Relaxed crystal structures

Ca2YS3 (P-3m1), relaxed in r2SCAN:
{"group": "P-3m1", "cell": {"a": 3.961, "c": 9.812}, "sites": [["Y", "1a", 0, 0, 0], ["Ca", "2d", "1/3", "2/3", 0.667], ["S", "2d", "1/3", "2/3", 0.1624], ["S", "1b", 0, 0, 0.5]]}

CaY2S3 (P-3m1), relaxed in r2SCAN:
{"group": "P-3m1", "cell": {"a": 3.943, "c": 9.66}, "sites": [["Ca", "1a", 0, 0, 0], ["Y", "2d", "1/3", "2/3", 0.6549], ["S", "2d", "1/3", "2/3", 0.1714], ["S", "1b", 0, 0, 0.5]]}

Ca2ScS3 (P-3m1), relaxed in r2SCAN:
{"group": "P-3m1", "cell": {"a": 3.874, "c": 9.652}, "sites": [["Sc", "1a", 0, 0, 0], ["Ca", "2d", "1/3", "2/3", 0.6728], ["S", "2d", "1/3", "2/3", 0.1506], ["S", "1b", 0, 0, 0.5]]}

Ca2YS3 (C2/m), relaxed in r2SCAN:
{"group": "C2/m", "cell": {"a": 6.873, "b": 11.895, "c": 6.901, "beta": 109.38}, "sites": [["Y", "4g", 0, 0.1667, 0], ["Ca", "2b", 0, 0.5, 0], ["Ca", "2c", 0, 0, 0.5], ["Ca", "4h", 0, 0.6656, 0.5], ["S", "4i", 0.2449, 0, 0.245], ["S", "8j", 0.2504, 0.3315, 0.2458]]}

YMg2S3 (C2/m), relaxed in r2SCAN:
{"group": "C2/m", "cell": {"a": 6.515, "b": 11.267, "c": 6.565, "beta": 109.32}, "sites": [["Y", "4g", 0, 0.1675, 0], ["Mg", "2b", 0, 0.5, 0], ["Mg", "2c", 0, 0, 0.5], ["Mg", "4h", 0, 0.666, 0.5], ["S", "4i", 0.2691, 0, 0.2571], ["S", "8j", 0.2497, 0.3399, 0.2669]]}

LuMg2S3 (C2/m), relaxed in r2SCAN:
{"group": "C2/m", "cell": {"a": 6.426, "b": 11.126, "c": 6.5, "beta": 109.28}, "sites": [["Lu", "4g", 0, 0.1671, 0], ["Mg", "2b", 0, 0.5, 0], ["Mg", "2c", 0, 0, 0.5], ["Mg", "4h", 0, 0.6665, 0.5], ["S", "4i", 0.262, 0, 0.2548], ["S", "8j", 0.2496, 0.3376, 0.2607]]}

Mg2ScS3 (C2/m), relaxed in r2SCAN:
{"group": "C2/m", "cell": {"a": 6.344, "b": 11.052, "c": 6.456, "beta": 109.25}, "sites": [["Sc", "4g", 0, 0.1712, 0], ["Mg", "2b", 0, 0.5, 0], ["Mg", "2c", 0, 0, 0.5], ["Mg", "4h", 0, 0.6656, 0.5], ["S", "4i", 0.2542, 0, 0.2495], ["S", "8j", 0.25, 0.3361, 0.2575]]}

Sr2ThS3 (C2/m), relaxed in r2SCAN:
{"group": "C2/m", "cell": {"a": 7.177, "b": 12.429, "c": 7.297, "beta": 109.19}, "sites": [["Th", "4g", 0, 0.1665, 0], ["Sr", "2b", 0, 0.5, 0], ["Sr", "2c", 0, 0, 0.5], ["Sr", "4h", 0, 0.6649, 0.5], ["S", "4i", 0.2414, 0, 0.2409], ["S", "8j", 0.2505, 0.3303, 0.2425]]}

Ca2ThS3 (C2/m), relaxed in r2SCAN:
{"group": "C2/m", "cell": {"a": 6.95, "b": 11.977, "c": 7.03, "beta": 109.17}, "sites": [["Th", "4g", 0, 0.1641, 0], ["Ca", "2b", 0, 0.5, 0], ["Ca", "2c", 0, 0, 0.5], ["Ca", "4h", 0, 0.6662, 0.5], ["S", "4i", 0.2577, 0, 0.255], ["S", "8j", 0.2495, 0.3351, 0.254]]}

Ba2ThS3 (P-3m1), relaxed in PBEsol:
{"group": "P-3m1", "cell": {"a": 4.22, "c": 10.749}, "sites": [["Th", "1a", 0, 0, 0], ["Ba", "2d", "1/3", "2/3", 0.676], ["S", "2d", "1/3", "2/3", 0.141], ["S", "1b", 0, 0, 0.5]]}

Sr2ThS3 (C2/m), relaxed in PBEsol:
{"group": "C2/m", "cell": {"a": 7.091, "b": 12.272, "c": 7.195, "beta": 109.22}, "sites": [["Th", "4g", 0, 0.1664, 0], ["Sr", "2b", 0, 0.5, 0], ["Sr", "2c", 0, 0, 0.5], ["Sr", "4h", 0, 0.6647, 0.5], ["S", "4i", 0.2407, 0, 0.2405], ["S", "8j", 0.2507, 0.33, 0.242]]}

Sr2ThS3 (P-3m1), relaxed in PBEsol:
{"group": "P-3m1", "cell": {"a": 4.08, "c": 10.303}, "sites": [["Th", "1a", 0, 0, 0], ["Sr", "2d", "1/3", "2/3", 0.67], ["S", "2d", "1/3", "2/3", 0.1587], ["S", "1b", 0, 0, 0.5]]}

Ca2ThS3 (P-3m1), relaxed in PBEsol:
{"group": "P-3m1", "cell": {"a": 3.921, "c": 10.006}, "sites": [["Th", "1a", 0, 0, 0], ["Ca", "2d", "1/3", "2/3", 0.6629], ["S", "2d", "1/3", "2/3", 0.175], ["S", "1b", 0, 0, 0.5]]}

Ca2ThS3 (C2/m), relaxed in r2SCAN:
{"group": "C2/m", "cell": {"a": 13.755, "b": 3.939, "c": 11.442, "beta": 116.26}, "sites": [["Th", "4i", 0.3246, 0, 0.1499], ["Ca", "2a", 0, 0, 0], ["Ca", "2c", 0, 0, 0.5], ["Ca", "4i", 0.6652, 0, 0.3357], ["S", "4i", -0.0001, 0, 0.2522], ["S", "4i", 0.3332, 0, 0.4134], ["S", "4i", 0.6569, 0, 0.0915]]}

Ca2ThS3 (P-3m1), relaxed in r2SCAN:
{"group": "P-3m1", "cell": {"a": 3.964, "c": 10.15}, "sites": [["Th", "1a", 0, 0, 0], ["Ca", "2d", "1/3", "2/3", 0.6626], ["S", "2d", "1/3", "2/3", 0.1759], ["S", "1b", 0, 0, 0.5]]}

Ca2ThS3 (P-3m1), relaxed in r2SCAN:
{"group": "P-3m1", "cell": {"a": 4.015, "c": 19.927}, "sites": [["Th", "2d", "1/3", "2/3", 0.0804], ["Ca", "2c", 0, 0, 0.2532], ["Ca", "2d", "1/3", "2/3", 0.5825], ["S", "1a", 0, 0, 0], ["S", "2d", "1/3", "2/3", 0.8295], ["S", "2d", "1/3", "2/3", 0.3347], ["S", "1b", 0, 0, 0.5]]}

Ca2ThS3 (P4/nmm), relaxed in r2SCAN:
{"group": "P4/nmm", "origin": 2, "cell": {"a": 4.025, "c": 17.177}, "sites": [["Th", "2c", 0.25, 0.25, 0.0774], ["Ca", "2c", 0.25, 0.25, 0.4171], ["Ca", "2c", 0.25, 0.25, 0.7472], ["S", "2c", 0.25, 0.25, 0.2502], ["S", "2c", 0.25, 0.25, 0.5826], ["S", "2c", 0.25, 0.25, 0.9083]]}
